Relaxed structures: amorphous Al62Si38 oxynitride with 19% N

A learned potential made each cell by melting and quenching, and DFT then relaxed it at 0 K.

A cell of the glass, with its volume free (Al24N12O48Si15), relaxed in r2SCAN+rVV10:
99
Lattice="10.5544 0 0 0 10.5544 0 0 0 10.5544" pbc="T T T"
O 1.474 4.286 0.012
Si 7.673 6.082 0.049
Si 8.294 8.921 0.207
O 6.238 5.589 0.544
Al 5.169 4.207 0.712
O 9.851 8.636 0.771
O 4.978 0.454 0.983
N 2.214 0.747 1.062
Si 9.107 2.693 1.212
N 7.018 9.32 1.161
O 9.873 4.053 1.512
O 8.487 6.366 1.531
Al 10.243 6.918 1.554
Al 1.023 4.251 1.729
O 3.706 4.666 1.668
Al 2.989 6.231 1.691
Si 3.589 0.171 1.879
N 10.015 1.408 1.924
N 7.596 2.744 1.892
O 5.067 2.847 1.929
Al 6.198 1.518 1.993
O 3.368 9.162 2.115
Si 1.188 1.429 2.249
N 1.248 6.042 2.282
N 1.749 2.927 2.729
Al 3.55 3.119 2.801
Al 7.17 9.471 2.916
O 3.966 6.778 3.067
O 6.393 5.248 3.238
O 8.991 9.718 3.219
O 3.749 1.02 3.305
Al 7.885 6.349 3.253
Si 9.66 0.633 3.409
N 6.5 0.501 3.466
Al 7.374 3.746 3.498
O 9.798 7.161 3.459
O 0.78 0.355 3.64
Al 3.344 8.337 3.637
Al 4.878 5.606 4.018
Al 0.922 6.63 4.02
N 7.313 7.967 4.048
O 8.537 4.95 4.304
O 3.971 4.089 4.396
N 1.765 8.132 4.43
Al 9.1 8.429 4.502
O 4.68 9.119 4.451
O 6.694 2.802 4.782
Si 7.092 1.222 4.894
N 8.907 1.256 4.865
Al 4.475 0.299 4.969
Al 1.341 9.733 5.09
Al 5.895 8.121 5.169
O 0.574 5.5 5.38
O 5.112 6.521 5.51
Al 9.378 5.406 5.771
N 10.079 9.534 5.836
O 2.839 10.349 5.783
O 3.975 1.866 5.851
Si 3.804 3.452 5.935
N 6.248 0.286 6.051
O 9.068 7.165 6.107
Si 9.839 0.728 6.214
O 0.79 1.245 6.229
O 2.27 3.49 6.486
Al 2.469 1.25 6.781
Al 1.032 4.644 6.886
O 5.843 8.392 6.92
O 4.78 4.145 6.97
Si 9.399 8.49 7.067
O 9.772 4.317 7.192
Al 5.068 6.828 7.317
O 8.061 9.287 7.435
Si 6.516 9.85 7.397
O 9.231 1.15 7.694
O 7.162 3.381 7.981
O 3.604 7.384 8.051
O 1.503 5.58 8.234
Si 5.797 4.195 8.282
O 6.081 5.804 8.255
O 10.342 8.226 8.28
O 2.692 1.084 8.466
Al 8.705 3.788 8.606
O 5.99 10.253 8.848
Si 9.455 0.814 9.278
Si 3.401 7.889 9.54
O 0.308 0.077 9.594
O 5.058 3.675 9.617
O 2.15 8.978 9.74
Al 2.048 0.33 9.829
O 8.55 5.038 9.762
Si 1.485 5.665 9.807
Al 0.388 8.577 9.835
O 8.456 10.27 9.84
O 7.871 7.575 9.913
O 9.21 2.347 9.96
O 4.653 8.397 10.327
O 2.876 6.533 10.418
O 0.401 6.774 10.372
Al 5.709 9.733 10.492

A cell of the glass, with its volume free (Al25N11O51Si15), relaxed in r2SCAN+rVV10:
102
Lattice="10.4636 0 0 0 10.4636 0 0 0 10.4636" pbc="T T T"
O 1.883 1.629 0.039
O 9.942 1.575 0.241
Al 0.341 7.921 0.392
N 7.119 7.48 0.636
O 4.386 7.765 0.893
Si 7.392 9.171 0.91
O 6.974 4.645 1.011
Si 4.384 9.406 1.081
O 7.345 1.731 1.294
O 3.374 3.377 1.385
Al 3.098 5.126 1.412
O 9.964 6.581 1.392
N 5.944 9.921 1.379
Al 0.796 1.887 1.462
Al 5.73 6.732 1.879
O 0.572 3.49 1.967
Al 8.409 7.106 1.977
N 1.103 8.371 1.97
Si 6.228 0.948 2.119
N 8.462 8.987 2.216
O 3.38 9.891 2.215
O 4.711 5.243 2.337
O 4.866 1.675 2.407
O 1.144 0.675 2.693
Al 7.249 4.408 2.702
O 2.373 6.023 2.738
Si 1.857 9.626 2.685
Al 4.524 3.325 2.893
Al 0.684 6.657 2.86
O 7.356 6.175 3.066
O 8.64 3.387 3.214
Si 10.277 3.74 3.385
O 7.126 0.573 3.545
O 5.188 7.439 3.459
O 10.381 5.29 3.73
Si 8.218 9.694 3.702
N 6.207 3.394 3.937
Al 3.887 6.081 3.899
Al 7.648 2.244 4.233
O 3.439 4.025 4.248
O 0.21 2.55 4.372
O 1.884 9.514 4.367
O 9.443 10.405 4.445
Al 1.066 1.026 4.596
O 0.139 7.621 4.649
O 7.697 8.472 4.708
O 2.676 1.664 4.949
Al 6.335 7.083 4.878
O 2.884 7.115 5.042
O 5.199 5.663 5.217
Si 1.58 8.132 5.244
Si 2.813 3.134 5.517
Al 5.568 3.984 5.569
O 8.146 1.749 5.798
Al 9.07 7.722 5.779
O 7.784 6.329 5.933
Al 9.264 0.397 6.235
O 5.312 7.974 6.25
O 0.584 0.56 6.256
O 1.564 3.779 6.312
O 4.151 3.25 6.537
Al 3.591 7.288 6.759
N 1.735 8.259 6.933
O 9.184 9.156 6.853
N 9.257 3.977 6.986
O 6.36 3.233 7.06
O 9.824 6.648 7.072
Si 8.573 5.513 7.217
Al 8.038 2.55 7.467
Si 0.401 3.842 7.452
O 3.245 5.762 7.463
Al 1.463 10.058 7.47
Si 5.686 8.558 7.737
O 2.969 0.355 7.776
O 5.487 10.143 7.872
O 8.659 0.885 7.992
Si 4.912 3.164 8.131
Al 0.664 7.16 8.149
O 7.134 8.269 8.319
O 0.518 2.557 8.438
O 0.972 5.192 8.4
O 4.346 7.853 8.442
Al 9.118 9.661 8.627
Si 4.249 0.32 8.713
N 7.871 5.565 8.722
O 3.009 3.476 8.779
Si 2.654 5.052 8.768
N 0.428 10.209 8.968
O 5.352 4.371 9.105
N 4.764 1.819 9.235
O 7.736 2.815 9.272
Al 7.875 7.153 9.444
Si 0.583 1.308 9.45
O 9.552 7.933 9.456
O 1.593 7.722 9.59
Al 6.989 4.356 9.753
Al 3.354 7.457 9.897
O 3.848 9.855 10.063
O 8.055 10.081 10.144
N 3.034 5.716 10.225
Al 8.193 1.461 10.259
Al 3.408 2.572 10.277

A cell of the glass, with its volume free (Al24N12O48Si15), relaxed in r2SCAN+rVV10:
99
Lattice="10.3277 0 0 0 10.3277 0 0 0 10.3277" pbc="T T T"
O 9.806 5.69 0.052
O 5.542 2.798 0.17
Si 2.409 10.31 0.196
N 3.883 0.856 0.288
O 8.654 0.539 0.375
O 1.627 4.043 0.432
N 2.987 8.682 0.457
O 5.264 7.081 0.65
Al 4.777 8.92 0.683
N 6.501 9.501 0.7
O 1.75 6.55 0.794
Si 10.011 1.207 0.903
Si 0.752 5.264 0.968
O 7.335 4.531 1.22
Al 8.399 5.907 1.167
N 1.062 0.24 1.319
Al 4.666 1.981 1.503
Al 2.764 7.489 1.887
O 9.585 1.975 2.268
Si 6.347 9.884 2.348
O 10.302 5.18 2.405
O 7.777 7.031 2.42
Al 5.602 6.943 2.457
O 9.981 8.555 2.486
O 5.83 1.125 2.566
O 3.827 6.317 2.612
N 4.992 8.778 2.693
O 4.321 3.167 2.81
Si 0.842 9.652 2.784
O 2.181 8.687 3.104
Si 8.597 8.183 3.286
N 7.577 9.507 3.441
Al 4.009 4.765 3.47
O 3.384 0.79 3.63
O 5.897 5.568 3.615
Si 9.874 1.81 3.859
Al 3.703 9.412 3.888
Al 0.271 4.533 4.048
O 2.142 4.889 4.03
N 0.581 0.35 4.112
Al 4.94 1.981 4.185
O 8.998 3.552 4.23
O 0.869 2.773 4.347
Al 2.185 1.552 4.718
O 6.42 2.897 4.743
O 9.039 7.698 4.761
Al 7.284 0.021 5.009
O 5.576 0.536 5.06
N 8.7 1.229 5.058
Si 7.933 2.811 5.231
Si 5.812 5.692 5.26
O 3.592 2.455 5.412
Si 2.669 5.577 5.438
O 2.151 7.057 5.397
N 4.265 5.04 5.455
O 10.199 5.597 5.531
O 5.998 7.308 5.51
O 3.598 9.152 5.694
Al 10.311 0.206 5.986
Si 9.712 7.267 6.229
O 1.719 0.867 6.372
O 6.792 5.094 6.369
O 6.734 9.451 6.53
Al 4.96 10.021 6.455
Al 2.199 8.28 6.609
O 2.168 4.69 6.739
N 0.295 8.776 6.651
O 8.144 3.043 6.845
Al 3.702 3.457 6.877
Si 6.743 7.842 6.862
Al 0.463 4.96 7.095
O 8.243 7.3 7.094
O 9.671 0.821 7.623
Al 6.747 3.902 7.647
O 5.27 2.945 7.672
O 4.109 0.455 7.756
Si 2.499 1.002 7.85
O 10.23 6.439 7.77
O 0.139 3.616 8.081
O 2.683 7.524 8.081
O 5.827 7.656 8.161
Al 9.171 2.397 8.308
N 2.799 2.584 8.337
Al 10.265 9.63 8.484
O 6.54 0.742 8.905
O 8.474 9.12 8.914
N 1.673 0.033 8.952
Al 4.938 1.628 9.039
O 6.131 4.951 9.141
Al 9.23 7.223 9.111
O 7.8 3.217 9.175
Al 1.365 3.108 9.325
Al 6.144 6.672 9.543
Al 1.958 7.707 9.61
O 0.287 8.222 9.588
Si 7.493 10.117 9.813
O 10.315 2.144 9.938
O 7.796 6.822 10.039
Si 6.748 3.848 10.247

A cell of the glass, with its volume free (Al25N11O51Si15), relaxed in r2SCAN+rVV10:
102
Lattice="10.5861 0 0 0 10.5861 0 0 0 10.5861" pbc="T T T"
Al 10.349 9.803 0.011
N 2.974 1.733 0.076
Al 3.661 7.818 0.166
Al 9.007 4.747 0.342
Si 4.08 4.904 0.281
O 1.73 7.536 0.456
N 4.716 6.385 0.624
Al 8.349 1.442 0.921
O 7.73 7.23 0.982
O 8.98 9.328 1.088
O 1.239 9.945 1.149
O 6.804 0.9 1.444
O 1.052 3.395 1.352
Al 2.712 2.628 1.578
Al 6.167 6.724 1.609
O 3.771 4.115 1.721
Si 1.739 8.509 1.818
O 9.259 4.487 2.051
N 3.374 8.563 2.134
O 6.607 5.069 2.177
Al 8.139 8.407 2.409
O 9.325 1.717 2.474
Al 10.319 3.198 2.62
Si 6.571 0.352 2.949
O 6.421 7.874 2.938
O 0.627 8.04 2.919
Al 5.005 4.617 2.954
O 2.765 1.875 3.102
Al 8.093 5.197 3.179
N 4.879 0.194 3.26
O 8.954 6.832 3.327
O 5.229 2.92 3.518
Si 3.778 9.436 3.539
N 7.896 9.919 3.451
O 0.638 5.377 3.621
Si 8.903 0.654 3.809
Si 4.179 1.666 3.815
O 7.248 1.552 3.917
Si 10.534 6.843 3.857
O 10.507 0.076 4.001
N 4.8 6.013 4.039
O 0.405 2.939 4.241
O 2.387 9.771 4.334
O 7.949 4.163 4.496
Al 5.732 7.459 4.531
Al 6.682 3.028 4.787
O 2.775 4.175 4.765
Si 1.198 4.303 4.808
O 4.567 8.798 4.915
Al 0.761 9.258 4.861
Al 0.398 1.3 5.403
O 9.121 1.322 5.405
O 4.068 1.523 5.419
Al 4.084 5.145 5.434
N 0.196 7.497 5.383
O 5.459 4.042 5.716
O 6.754 7.679 5.959
O 0.59 4.89 6.154
O 1.615 2.138 6.342
O 0.558 10.275 6.342
O 6.813 2.041 6.452
Al 4.085 9.476 6.545
Si 8.113 1.057 6.719
Si 0.061 6.346 6.717
Si 3.149 1.851 6.751
O 3.552 6.072 6.767
O 7.85 10.046 6.882
O 2.637 8.528 7.014
Al 5.65 3.248 7.205
O 9.164 5.989 7.208
Si 6.899 8.711 7.201
O 3.115 0.271 7.322
Al 1.632 9.903 7.634
Si 2.729 7.01 7.746
N 5.428 9.362 7.741
N 4.01 2.799 7.818
O 9.019 1.672 7.85
O 6.705 4.402 8.049
N 1.075 6.728 8.038
Al 7.734 5.956 8.101
O 7.522 7.726 8.414
O 3.47 7.224 9.119
Al 9.601 2.212 9.331
O 0.494 3.115 9.31
O 1.215 10.104 9.302
O 5.537 1.033 9.363
Si 5.423 10.005 9.352
Al 4.27 2.22 9.522
Al 0.549 7.012 9.74
O 9.865 8.225 9.738
Al 6.889 3.979 9.763
O 7.874 5.497 9.839
O 2.609 4.7 10.144
O 5.152 3.784 10.188
Al 8.069 8.339 10.222
O 6.617 9.334 10.184
O 3.949 9.586 10.154
O 9.626 0.814 10.398
Si 1.131 4.085 10.381
Al 2.477 0.037 10.495
N 8.318 3.038 10.457
O 0.061 5.386 10.473

A cell of the glass, with its volume free (Al24N12O48Si15), relaxed in r2SCAN+rVV10:
99
Lattice="10.2792 0 0 0 10.2792 0 0 0 10.2792" pbc="T T T"
O 5.487 1.315 0.019
O 3.417 3.55 0.057
Al 0.512 4.652 0.179
O 6.85 6.432 0.341
O 6.294 3.884 0.365
N 1.654 8.396 0.441
Al 3.184 9.465 0.374
O 9.774 9.856 0.37
O 2.03 0.579 0.623
N 8.453 1.881 0.67
Al 2.307 2.361 0.878
Al 4.921 2.766 0.985
O 0.757 3.084 0.993
Al 8.84 6.186 0.964
Al 6.918 0.886 1.291
Si 6.342 5.24 1.288
Si 0.75 9.893 1.344
O 8.332 7.866 1.534
N 0.412 5.921 1.607
O 4.868 4.961 1.987
Al 1.535 7.373 1.966
O 3.51 2.134 2.113
O 3.904 9.616 2.15
O 5.986 2.048 2.239
Al 9.587 2.268 2.197
O 7.703 5.173 2.24
O 0.261 0.79 2.535
N 3.262 7.03 2.482
O 7.225 10.019 2.611
O 5.919 7.764 2.654
Si 7.421 8.448 2.721
O 0.836 8.838 2.721
Si 3.706 5.503 3.042
Si 4.368 8.224 2.959
O 2.316 4.634 3.13
Si 0.709 5.087 3.068
O 9.912 3.879 3.191
Al 3.653 0.821 3.276
N 8.271 2.199 3.664
Al 8.057 4.116 3.693
Al 6.326 2.093 3.964
O 6.291 3.856 4.085
O 8.306 8.017 4.062
Al 0.604 9.938 4.144
O 0.378 6.212 4.168
O 2.195 0.524 4.281
O 4.974 0.976 4.443
O 4.466 5.69 4.49
O 4.244 8.482 4.536
O 7.949 5.365 5.016
Si 8.552 1.629 5.226
Al 9.309 6.453 5.25
N 9.242 0.021 5.333
Al 6.1 5.079 5.35
Si 8.123 8.977 5.425
O 6.594 9.257 5.541
Al 4.16 7.114 5.6
O 0.862 8.726 5.555
O 3.109 2.683 5.722
O 6.974 1.76 5.789
Al 5.302 0 6.024
Al 2.655 1.006 5.953
O 9.486 2.604 6.146
O 2.681 6.863 6.392
O 8.656 7.807 6.449
O 5.45 3.921 6.523
O 5.606 6.567 6.457
Si 1.25 7.519 6.625
O 3.696 10.102 6.592
N 0.118 6.107 6.8
O 1.155 1.084 6.88
Si 3.945 3.353 6.901
Al 0.186 9.839 7.162
Al 6.256 2.32 7.428
Si 10.199 2.078 7.524
O 2.926 4.441 7.588
O 6.043 0.449 7.705
Al 1.188 4.905 7.678
O 7.46 5.576 7.906
Al 8.861 6.632 7.882
O 4.514 2.357 8.009
N 1.005 8.431 8.025
Si 6.087 6.445 8.076
N 9.489 0.747 8.302
O 0.489 3.391 8.283
O 7.579 2.772 8.378
O 6.656 7.896 8.519
O 4.825 5.869 8.921
Si 5.756 0.035 9.252
Al 3.36 5.026 9.257
N 1.568 5.798 9.338
Si 0.808 7.527 9.45
N 9.351 7.216 9.575
O 4.501 9.343 9.585
Si 8.779 0.567 9.825
Al 7.872 3.354 9.927
Al 7.636 8.063 10.011
N 7.284 9.917 10.023
O 9.035 4.625 10.274

A cell of the glass, with its volume free (Al25N11O51Si15), relaxed in r2SCAN+rVV10:
102
Lattice="10.6472 0 0 0 10.6472 0 0 0 10.6472" pbc="T T T"
N 4.594 8.536 0.112
O 10.576 10.367 0.096
O 8.031 7.271 0.229
Al 5.186 10.412 0.201
O 0.876 5.336 0.287
O 8.8 4.591 0.417
Al 1.804 6.85 0.422
Si 1.321 3.735 0.583
Al 7.089 5.325 0.571
O 3.344 6.183 0.669
O 9.27 1.967 0.923
Al 1.494 10.023 0.986
Si 4.496 7.188 1.108
N 6.744 3.311 1.238
O 8.304 9.903 1.249
O 5.847 6.289 1.318
Si 8.446 3.223 1.42
O 1.483 8.266 1.495
Si 8.345 8.261 1.505
Al 9.679 0.434 1.575
Al 5.419 2.044 1.666
O 5.894 0.298 1.782
O 0.867 0.513 2.218
O 9.711 8.037 2.233
N 1.216 3.556 2.279
O 7.075 8.375 2.587
O 4.073 2.33 2.651
O 7.767 5.875 2.723
O 4.43 7.459 2.772
Al 7.192 10.255 2.781
Al 0.562 7.549 2.949
Al 6.274 6.816 3.015
N 8.784 3.475 3.099
O 8.633 0.768 3.17
Al 1.325 1.934 3.24
O 10.323 5.736 3.161
O 1.923 6.294 3.205
Si 1.098 4.85 3.421
Si 8.852 5.098 3.626
O 3.587 4.609 3.884
Al 3.599 6.372 3.962
Si 9.075 2.104 4.093
Si 3.984 3.062 4.088
O 0.87 8.559 4.288
O 10.645 1.902 4.365
O 6.673 10.262 4.425
O 5.702 6.11 4.516
O 2.568 2.236 4.598
O 5.352 2.767 4.875
O 0.948 4.401 4.958
O 8.758 5.195 5.221
N 8.363 2.243 5.702
N 3.669 7.223 5.688
Si 0.675 9.152 5.731
Si 6.454 9.648 5.849
O 10.143 10.208 5.832
Al 1.808 3.249 5.935
Si 5.372 6.829 5.943
O 6.471 8.043 5.994
O 2.123 10.042 6.076
Al 6.456 2.624 6.158
O 4.893 10.026 6.292
Al 3.469 8.885 6.432
Al 8.993 0.597 6.513
Al 8.696 4.063 6.509
O 3.243 3.904 6.576
O 0.696 8.026 6.869
O 7.533 10.282 6.906
O 7.006 4.089 7.067
Al 3.413 5.507 7.145
O 0.974 2.175 7.161
Al 1.86 0.633 7.385
O 5.998 1.537 7.426
N 5.177 5.971 7.37
Al 4.837 0.255 7.884
O 9.652 4.049 8.001
O 2.053 5.816 8.114
O 3.341 1.189 8.177
Si 6.474 5.278 8.167
O 3.675 9.218 8.192
N 9.305 0.938 8.347
O 7.687 6.355 8.255
Al 0.999 7.12 8.272
Al 7.315 0.816 8.547
Al 10.35 2.484 8.456
O 0.958 10.33 8.48
O 9.186 9.017 8.945
O 10.196 6.542 9.145
Si 10.139 10.284 9.131
Al 8.646 7.418 9.191
O 5.996 10.382 9.204
O 7.482 2.257 9.485
O 1.936 7.971 9.649
N 6.198 4.638 9.691
Al 10.057 4.857 9.724
Si 3.273 8.994 9.762
Al 3.313 1.626 9.955
O 0.211 3.239 10.002
Si 6.259 3.011 10.18
N 5.017 1.847 10.505
O 2.571 3.018 10.589
N 2.982 10.512 10.603
